Relaxed surfaces of Li2Ca2NdYF12 (P1)

Miller indices refer to the conventional cell with roughly a = 6.3 Å, b = 6.8 Å, c = 6.8 Å, alpha = 61.4°, beta = 63.0°, gamma = 62.7°. A slab's termination, or an adsorbate's site, needn't be the most stable one. Unless it was free, the lattice is the bulk crystal's, which may come from another functional.

A (001) slab (4 Ca, 24 F, 4 Li, 2 Nd and 2 Y atoms), relaxed in r2SCAN with the first 13 atoms held:
36
Lattice="6.2866 0 0 3.1303 6.0697 0 0 0 26.9445" pbc="T T F"
F 3.754 3.425 11.903
Ca 7.623 3.397 11.913
Ca 4.448 1.236 12.489
F 2.124 1.4 12.675
F 6.305 5.133 12.803
F 3.254 5.983 13.423
F 6.011 2.512 13.522
F 8.134 3.595 14.265
Li 6.246 4.189 14.531
Y 1.307 1.418 14.778
F 3.639 1.433 14.816
Li 3.135 4.673 15.01
F 5.014 5.321 15.318
F 3.07 0.079 7.669
Li 3.014 1.838 8.464
F 4.933 1.621 8.565
F 1.744 3.266 8.782
Y 7.685 5.536 9
F 3.592 5.505 9.135
Li 6.286 2.537 9.274
F 6.12 4.235 10.176
F 3.144 0.804 10.319
F 6.477 1.647 10.937
F 8.331 5.416 11.162
Nd 4.462 5.597 11.318
F 5.985 0.295 15.987
F 6.327 2.897 16.115
F 2.087 1.415 16.832
F 3.216 3.805 16.823
Nd 4.451 1.685 17.273
Ca 4.579 5.472 17.647
F 6.956 5.528 17.795
Ca 7.543 3.204 18.108
F 6.39 1.063 18.503
F 5.338 3.543 18.503
F 2.992 2.183 19.031

A (100) slab (4 Ca, 24 F, 4 Li, 2 Nd and 2 Y atoms), relaxed in r2SCAN with the first 14 atoms held:
36
Lattice="6.8293 0 0 3.292 6.0402 0 0 0 25.9535" pbc="T T F"
F 4.354 4.656 11.038
Li 2.884 1.682 12.027
F 8.565 3.394 12.188
F 7.042 5.96 12.183
Ca 9.556 5.701 12.407
F 1.285 0.888 12.864
F 6.097 3.559 13.09
F 3.221 2.014 13.968
Y 7.868 2.658 14.307
F 8.232 4.887 14.278
Ca 6.103 5.701 14.327
F 5.988 1.257 14.369
Li 4.769 2.92 14.364
F 3.966 4.719 14.358
F 3.384 1.949 7.797
F 6.778 0.141 8.289
Li 1.752 1.154 8.608
F 5.409 3.203 8.878
Y 4.908 1.053 9.13
Ca 3.261 3.929 9.109
F 8.059 2.88 9.216
F 6.362 5.794 9.198
F 8.633 5.214 10.276
F 3.552 2.12 10.444
Nd 6.622 3.973 10.8
F 6.146 1.592 10.937
F 1.411 0.88 15.568
F 6.16 3.564 15.615
Nd 9.54 5.677 16.187
F 2.104 3.347 16.29
F 3.978 0.215 16.399
Li 5.378 3.154 17.439
F 6.707 1.509 17.548
F 4.592 5.154 17.485
Ca 2.289 1.314 17.575
F 3.955 2.396 18.293

A (011) slab (6 Ca, 36 F, 6 Li, 3 Nd and 3 Y atoms), relaxed in r2SCAN with the first 20 atoms held:
54
Lattice="6.2866 0 0 0.0101 6.9997 0 0 0 29.8381" pbc="T T F"
Li 3.136 3.443 12.086
Li 0.025 3.324 12.756
F 0.131 1.365 12.942
F 0.144 5.374 12.933
F 1.904 3.437 13.464
Ca 4.468 6.894 13.491
F 2.145 6.833 13.732
F 6.01 3.443 14.677
Ca 1.347 1.596 14.943
Y 1.327 5.113 14.941
F 3.764 1.619 14.96
F 3.659 5.09 14.975
F 6.031 6.768 15.129
F 2.063 3.373 16.178
Nd 4.449 3.331 16.427
F 1.868 6.771 16.441
F 0.028 1.849 16.878
F 0.046 4.833 16.891
Li 6.266 6.89 17.082
Li 3.155 6.77 17.752
Li 3.137 6.899 7.904
F 2.852 5.06 8.022
F 2.946 1.812 8.091
F 4.991 0.006 8.456
F 5.391 3.342 8.624
Ca 1.422 3.445 8.67
Y 4.502 1.685 9.844
Ca 4.517 5.14 9.811
F 2.935 6.956 9.809
F 0.565 1.648 10.018
F 0.62 5.14 10.038
F 2.964 3.368 10.21
F 5.231 6.937 11.175
F 5.069 3.306 11.439
Nd 1.326 6.884 11.405
F 3.199 1.403 11.973
F 3.224 5.395 11.983
F 3.299 4.852 17.959
F 3.211 1.794 18.054
Ca 1.286 3.338 18.372
F 5.059 6.935 18.581
F 5.257 3.257 18.774
F 2.892 6.794 19.788
Ca 4.511 5.05 19.907
F 0.56 5.132 19.889
F 0.438 1.566 20.042
Y 4.394 1.609 20.021
F 2.813 3.348 20.081
Nd 1.233 6.77 21.31
F 5.186 6.846 21.372
F 4.824 3.269 21.486
F 2.771 1.427 21.864
Li 2.943 3.363 21.946
F 2.41 5.109 22.271

A (10-1) slab (6 Ca, 36 F, 6 Li, 3 Nd and 3 Y atoms), relaxed in r2SCAN with the first 20 atoms held:
54
Lattice="6.8293 0 0 -0.6558 9.3788 0 0 0 25.7854" pbc="T T F"
F 6.068 3.759 11.16
F 1.736 5.915 11.192
Ca 6.103 9.029 11.641
F 6.097 6.563 11.841
F 5.345 1.394 12.032
Li 2.884 4.415 12.033
F 1.402 8.331 12.064
F 3.966 8.238 12.225
F 1.062 1.329 12.961
Nd 3.313 0.667 13.176
F 3.75 3.054 13.163
F 1.285 4.237 13.173
Li 4.769 6.761 13.253
F 3.221 5.791 13.441
Y 1.038 6.514 13.355
Ca 6.264 2.968 13.494
F 6.206 8.034 13.853
F 5.988 5.396 14.201
F 5.273 0.945 14.625
F 2.12 8.167 14.593
F 5.941 1.403 7.915
F 3.275 2.301 8.407
F 5.329 4.1 8.526
Ca 3.131 4.587 8.535
F 1.75 6.35 8.509
Li 6.786 0.038 8.712
F 1.141 3.841 9.154
F 4.343 6.344 9.495
F 0.216 8.015 9.672
Y 5.068 2.101 9.75
Li 1.95 2.223 9.805
Nd -0.207 5.6 9.762
F 4.554 9.122 9.751
F 0.401 1.291 10.133
Ca 2.709 7.886 10.139
F 3.46 3.635 10.521
F 3.129 0.927 10.731
Ca 2.817 3.993 15.088
F 2.822 1.538 15.276
F 4.951 3.323 15.447
Li 5.77 9.061 15.365
F 1.388 5.849 15.486
F 0.699 3.339 15.664
F 3.996 5.733 16.478
F 4.357 8.562 16.496
Nd 6.193 4.992 16.613
F 0.005 0.907 16.75
Y 4.662 1.495 16.793
Ca 2.451 7.497 16.786
Li 1.632 1.712 16.874
F 3.02 2.983 17.253
F 2.968 0.271 17.599
F 0.542 6.583 17.745
F 5.733 3.18 17.917

A (112) slab (6 Ca, 36 F, 6 Li, 3 Nd and 3 Y atoms), relaxed in r2SCAN with the first 20 atoms held:
54
Lattice="6.8413 0 0 -0.6215 9.3946 0 0 0 25.7598" pbc="T T F"
F -0.134 6.335 11.158
F 2.493 8.578 11.181
Ca 2.398 3.289 11.611
F 2.356 5.729 11.754
F 3.864 1.582 11.972
Li 5.6 7.869 11.977
F 0.262 3.933 12.077
F 4.546 4.127 12.088
F 1.307 1.579 12.927
Ca 5.886 2.25 13.148
F 0.361 8.088 13.063
F 4.701 9.198 13.12
Li 3.736 5.572 13.154
Y 0.655 5.788 13.298
F 5.308 6.506 13.426
Nd 2.303 9.347 13.461
F 2.337 4.302 13.803
F 2.529 6.98 14.067
F 3.807 1.929 14.579
F 6.434 4.173 14.601
F 5.667 0.519 8.249
F 0.206 2.869 8.372
F -0.041 5.913 8.429
Ca 5.372 7.641 8.535
F 3.143 8.255 8.586
Li 2.011 3.096 8.661
F 0.471 8.535 9.034
Li 0.406 1.003 9.211
F 4.058 2.954 9.224
F 4.256 5.826 9.383
Y 4.182 0.712 9.843
F 1.591 4.417 9.804
Ca 1.827 6.802 9.752
F 2.091 1.62 9.887
Nd 5.953 4.255 9.887
F 5.018 8.594 10.502
F 6.033 1.911 10.691
Ca 5.717 8.31 15.024
F 6.369 1.311 15.134
Li 2.849 3.588 15.371
F 0.301 6.569 15.364
F 3.587 8.9 15.638
F 1.038 9.023 15.563
F 1.805 4.71 16.392
Ca 2.348 7.002 16.41
F 4.342 3.638 16.539
F 4.616 6.465 16.466
Y 4.801 1.469 16.67
Nd 6.36 4.903 16.821
Li 1.107 0.809 16.992
F 5.634 9.354 17.293
F 2.85 1.237 17.506
F 6.494 2.686 17.579
F 0.714 6.511 17.937

A (101) slab (6 Ca, 36 F, 6 Li, 3 Nd and 3 Y atoms), relaxed in r2SCAN with the first 24 atoms held:
54
Lattice="6.8293 0 0 0.4105 6.8879 0 0 0 29.9468" pbc="T T F"
Ca 3.137 6.079 12.434
F 0.623 6.416 12.493
F 6.616 2.308 12.839
F 4.376 3.947 12.909
F 2.531 1.581 13.032
F 1.813 4.115 12.989
Ca 6.514 4.593 13.65
F 4.988 6.502 13.672
Li 6.176 0.765 13.757
Nd 3.068 3.147 14.789
F 2.861 5.572 14.912
F 5.028 1.725 15.184
F 6.923 6.361 15.243
F 0.817 3.414 15.432
F 5.099 4.345 15.42
F 2.56 1.132 15.883
Y 4.741 6.507 15.957
Li 1.642 6.629 16.195
Ca 6.019 3.017 17.108
F 3.504 3.354 17.166
F 3.079 6.134 17.513
F 0.428 0.885 17.583
F 4.694 1.053 17.663
F 5.823 5.407 17.706
F 4.248 2.732 8.028
Ca 6.447 2.3 8.152
F 1.198 0.174 8.25
F 5.32 0.314 8.252
F 6.56 4.467 8.491
Ca 3.271 0.854 8.999
F 1.7 2.65 9.022
Li 3.26 3.752 9.2
Nd 7.022 6.144 9.987
F 6.362 1.702 10.315
F 2.203 4.767 10.453
F 3.634 2.506 10.64
F 4.72 6.354 10.615
F 1.819 0.511 10.746
F 6.539 4.177 11.219
Y 1.445 2.65 11.335
Li 5.18 2.813 11.593
F 1.114 3.398 18.302
Ca 2.562 1.487 18.476
Li 2.666 4.61 18.474
Nd 5.941 0.117 19.436
F 5.678 2.67 19.386
F 1.36 5.538 19.787
F 3.874 0.654 20.118
F 0.98 1.372 20.215
F 2.879 3.391 20.214
Y 0.625 3.551 20.487
F 5.767 5.041 20.582
Li 4.617 3.357 20.893
F 6.119 2.861 21.978
